Relaxed structures: Fm-3m LiF(100) on Pmc21 InGaN2(100) [wurtzite (11-20)]

4 cells of LiF(100) on 1 of InGaN2(100), with [01-1] along [001]; the film is strained by +4.3% and −2.9% in the plane and −0.4% along its normal. The learned potential PET-MAD placed the film on the substrate, for up to three pairs of terminations. DFT then relaxed up to 6 Å on each side of the interface, with the rest of the substrate held and the rest of the film rigid, and the same atoms of each slab alone.

The interface (36 F, 14 Ga, 14 In, 36 Li and 28 N atoms), relaxed in r2SCAN+rVV10:
128
Lattice="5.4497 0 0 0 5.8485 0 0 0 53.76" pbc="T T F"
N 1.891 2.066 6.862
N 4.616 3.784 6.858
Ga 0.09 2.215 7.185
Ga 2.816 3.635 7.184
In 2.705 0.974 8.497
In 5.43 4.876 8.495
N 4.872 1.088 8.602
N 2.149 4.763 8.602
N 1.956 2.067 10.224
N 4.682 3.783 10.222
Ga 0.01 2.002 10.275
Ga 2.736 3.847 10.274
In 2.726 1.012 11.91
N 4.896 1.078 11.91
In 0.001 4.837 11.91
N 2.172 4.771 11.91
Ga 0.007 1.987 13.58
N 1.951 2.085 13.58
N 4.676 3.763 13.58
Ga 2.732 3.862 13.58
In 2.726 1.012 15.251
N 4.896 1.078 15.251
In 0.001 4.837 15.251
N 2.172 4.771 15.251
Ga 0.007 1.987 16.921
N 1.951 2.085 16.921
N 4.676 3.763 16.921
Ga 2.732 3.862 16.921
In 2.726 1.012 18.592
N 4.896 1.078 18.592
In 0.001 4.837 18.592
N 2.172 4.771 18.592
Ga 0.007 1.987 20.262
N 1.951 2.085 20.262
N 4.676 3.763 20.262
Ga 2.732 3.862 20.262
In 2.726 1.012 21.933
N 4.896 1.078 21.933
In 0.001 4.837 21.933
N 2.172 4.771 21.933
Ga 0.007 1.987 23.604
N 1.951 2.085 23.604
N 4.676 3.763 23.604
Ga 2.732 3.862 23.604
In 2.724 1.009 25.268
N 4.897 1.088 25.261
In 0 4.841 25.267
N 2.174 4.762 25.261
Ga 5.445 2 26.953
N 1.943 2.074 26.98
Ga 2.72 3.85 26.954
N 4.668 3.777 26.978
In 2.82 0.865 28.497
In 0.095 4.986 28.495
N 4.875 1.117 28.554
N 2.149 4.734 28.555
Li 4.811 1.448 30.679
Li 2.083 4.412 30.679
F 3.194 0.234 30.947
F 0.471 5.633 30.95
F 0.651 2.873 31.035
F 3.376 2.995 31.037
Li 2.051 1.679 31.28
Li 4.775 4.188 31.281
Li 3.328 0.036 33.022
F 4.706 1.46 33.05
Li 0.603 5.832 33.024
F 1.966 1.483 33.089
Li 0.621 2.919 33.083
Li 3.345 2.95 33.083
F 1.981 4.408 33.05
F 4.69 4.386 33.09
F 0.61 0.008 35.04
F 3.335 0.014 35.04
Li 4.698 1.463 35.029
F 0.611 2.936 35.044
F 3.336 2.935 35.044
Li 1.974 4.406 35.029
Li 1.97 1.466 35.058
Li 4.695 4.403 35.058
Li 0.609 0.011 37.022
Li 3.334 0.011 37.022
F 1.972 1.474 37.022
F 4.697 1.474 37.022
Li 0.609 2.936 37.022
Li 3.334 2.936 37.022
F 1.972 4.398 37.022
F 4.697 4.398 37.022
F 0.609 0.011 38.998
F 3.334 0.011 38.998
Li 1.972 1.474 38.998
Li 4.697 1.474 38.998
F 0.609 2.936 38.998
F 3.334 2.936 38.998
Li 1.972 4.398 38.998
Li 4.697 4.398 38.998
Li 0.609 0.011 40.973
Li 3.334 0.011 40.973
F 1.972 1.474 40.973
F 4.697 1.474 40.973
Li 0.609 2.936 40.973
Li 3.334 2.936 40.973
F 1.972 4.398 40.973
F 4.697 4.398 40.973
F 0.609 0.011 42.949
F 3.334 0.011 42.949
Li 1.972 1.474 42.949
Li 4.697 1.474 42.949
F 0.609 2.936 42.949
F 3.334 2.936 42.949
Li 1.972 4.398 42.949
Li 4.697 4.398 42.949
Li 0.615 0.014 44.936
Li 3.34 0.014 44.936
F 1.975 1.473 44.927
F 4.7 1.473 44.927
Li 0.615 2.938 44.936
Li 3.34 2.938 44.936
F 1.975 4.397 44.927
F 4.7 4.397 44.927
F 0.614 0.011 46.943
F 3.339 0.011 46.943
Li 1.974 1.472 46.861
Li 4.699 1.472 46.861
F 0.614 2.935 46.943
F 3.339 2.935 46.943
Li 1.974 4.396 46.861
Li 4.699 4.396 46.861

The strained slab of Fm-3m LiF(100) alone (36 F and 36 Li atoms), relaxed in r2SCAN+rVV10:
72
Lattice="5.4497 0 0 0 5.8485 0 0 0 30.24" pbc="T T F"
F 0.605 0.015 7.19
F 3.33 0.015 7.19
Li 1.967 1.476 7.25
Li 4.692 1.479 7.249
F 0.606 2.94 7.19
F 3.33 2.939 7.19
Li 1.967 4.4 7.248
Li 4.693 4.405 7.25
Li 0.604 0.015 9.18
Li 3.328 0.014 9.181
F 1.968 1.477 9.192
F 4.693 1.477 9.192
Li 0.604 2.939 9.18
Li 3.329 2.938 9.179
F 1.968 4.402 9.192
F 4.693 4.402 9.192
F 0.605 0.015 11.168
F 3.33 0.015 11.168
Li 1.965 1.477 11.169
Li 4.691 1.477 11.168
F 0.605 2.939 11.168
F 3.33 2.94 11.168
Li 1.966 4.399 11.167
Li 4.69 4.402 11.169
Li 0.604 0.016 13.147
Li 3.329 0.016 13.147
F 1.966 1.478 13.147
F 4.691 1.478 13.147
Li 0.604 2.94 13.147
Li 3.329 2.94 13.147
F 1.966 4.402 13.147
F 4.691 4.402 13.147
F 0.604 0.016 15.123
F 3.329 0.016 15.123
Li 1.966 1.478 15.123
Li 4.691 1.478 15.123
F 0.604 2.94 15.123
F 3.329 2.94 15.123
Li 1.966 4.402 15.123
Li 4.691 4.402 15.123
Li 0.604 0.016 17.098
Li 3.329 0.016 17.098
F 1.966 1.478 17.098
F 4.691 1.478 17.098
Li 0.604 2.94 17.098
Li 3.329 2.94 17.098
F 1.966 4.402 17.098
F 4.691 4.402 17.098
F 0.604 0.016 19.074
F 3.329 0.016 19.074
Li 1.966 1.478 19.074
Li 4.691 1.478 19.074
F 0.604 2.94 19.074
F 3.329 2.94 19.074
Li 1.966 4.402 19.074
Li 4.691 4.402 19.074
Li 0.61 0.018 21.061
Li 3.335 0.018 21.061
F 1.969 1.477 21.052
F 4.694 1.477 21.052
Li 0.61 2.942 21.061
Li 3.335 2.942 21.061
F 1.969 4.401 21.052
F 4.694 4.401 21.052
Li 1.969 1.477 22.986
Li 4.694 1.477 22.986
Li 1.969 4.401 22.986
Li 4.694 4.401 22.986
F 0.609 0.015 23.068
F 3.333 0.015 23.068
F 0.609 2.94 23.068
F 3.333 2.94 23.068

The interface (36 F, 14 Ga, 14 In, 36 Li and 28 N atoms), relaxed in r2SCAN+rVV10:
128
Lattice="5.4497 0 0 0 5.8485 0 0 0 53.76" pbc="T T F"
N 4.89 1.085 6.838
N 2.165 4.765 6.839
In 2.839 0.889 6.947
In 0.112 4.96 6.944
N 1.946 2.096 8.448
N 4.671 3.754 8.447
Ga 0.002 1.978 8.456
Ga 2.727 3.872 8.456
In 2.729 1.014 10.155
N 4.904 1.08 10.155
In 0.004 4.834 10.155
N 2.178 4.769 10.156
Ga 0.007 1.987 11.816
N 1.951 2.085 11.816
N 4.676 3.763 11.816
Ga 2.732 3.862 11.816
In 2.726 1.012 13.486
N 4.896 1.078 13.486
In 0.001 4.837 13.486
N 2.172 4.771 13.486
Ga 0.007 1.987 15.157
N 1.951 2.085 15.157
N 4.676 3.763 15.157
Ga 2.732 3.862 15.157
In 2.726 1.012 16.828
N 4.896 1.078 16.828
In 0.001 4.837 16.828
N 2.172 4.771 16.828
Ga 0.007 1.987 18.498
N 1.951 2.085 18.498
N 4.676 3.763 18.498
Ga 2.732 3.862 18.498
In 2.726 1.012 20.169
N 4.896 1.078 20.169
In 0.001 4.837 20.169
N 2.172 4.771 20.169
Ga 0.007 1.987 21.839
N 1.951 2.085 21.839
N 4.676 3.763 21.839
Ga 2.732 3.862 21.839
In 2.726 1.012 23.51
N 4.896 1.078 23.51
In 0.001 4.837 23.51
N 2.172 4.771 23.51
Ga 2.741 3.839 25.123
Ga 0.011 1.989 25.165
N 1.961 2.066 25.2
N 4.685 3.771 25.2
N 4.887 1.066 26.817
N 2.147 4.77 26.781
In 2.724 0.97 26.909
In 5.439 4.844 26.931
Ga 2.835 3.631 28.143
Ga 0.059 2.075 28.363
N 1.926 2.086 28.539
N 4.626 3.754 28.562
F 5.293 0.876 29.907
Li 1.936 1.703 30.537
Li 4.446 4.571 30.481
F 2.877 0.089 30.977
Li 4.528 1.978 31.143
F 3.13 3.144 31.115
F 0.411 3.331 31.134
Li 1.857 4.439 31.247
Li 3.098 0.232 32.959
F 4.493 1.666 33.006
F 1.722 1.665 33.07
Li 3.116 3.146 33.07
Li 0.39 3.192 33.056
F 1.734 4.644 33.108
F 4.484 4.683 33.09
Li 0.381 0.243 33.232
Li 1.754 1.699 35.047
F 3.113 3.154 35.041
Li 4.456 4.631 35.047
F 0.381 0.246 35.095
F 3.109 0.247 35.062
Li 4.46 1.699 35.07
F 0.378 3.158 35.05
Li 1.757 4.624 35.072
Li 0.382 0.238 37.04
Li 3.107 0.238 37.04
F 1.744 1.7 37.04
F 4.469 1.7 37.04
Li 0.382 3.162 37.04
Li 3.107 3.162 37.04
F 1.744 4.624 37.04
F 4.469 4.624 37.04
F 0.382 0.238 39.016
F 3.107 0.238 39.016
Li 1.744 1.7 39.016
Li 4.469 1.7 39.016
F 0.382 3.162 39.016
F 3.107 3.162 39.016
Li 1.744 4.624 39.016
Li 4.469 4.624 39.016
Li 0.382 0.238 40.991
Li 3.107 0.238 40.991
F 1.744 1.7 40.991
F 4.469 1.7 40.991
Li 0.382 3.162 40.991
Li 3.107 3.162 40.991
F 1.744 4.624 40.991
F 4.469 4.624 40.991
F 0.382 0.238 42.967
F 3.107 0.238 42.967
Li 1.744 1.7 42.967
Li 4.469 1.7 42.967
F 0.382 3.162 42.967
F 3.107 3.162 42.967
Li 1.744 4.624 42.967
Li 4.469 4.624 42.967
F 1.747 1.699 44.945
F 4.472 1.699 44.945
F 1.747 4.623 44.945
F 4.472 4.623 44.945
Li 0.388 0.24 44.954
Li 3.112 0.24 44.954
Li 0.388 3.164 44.954
Li 3.112 3.164 44.954
Li 1.747 1.698 46.879
Li 4.472 1.698 46.879
Li 1.747 4.623 46.879
Li 4.472 4.623 46.879
F 0.386 0.237 46.961
F 3.111 0.237 46.961
F 0.386 3.161 46.961
F 3.111 3.161 46.961
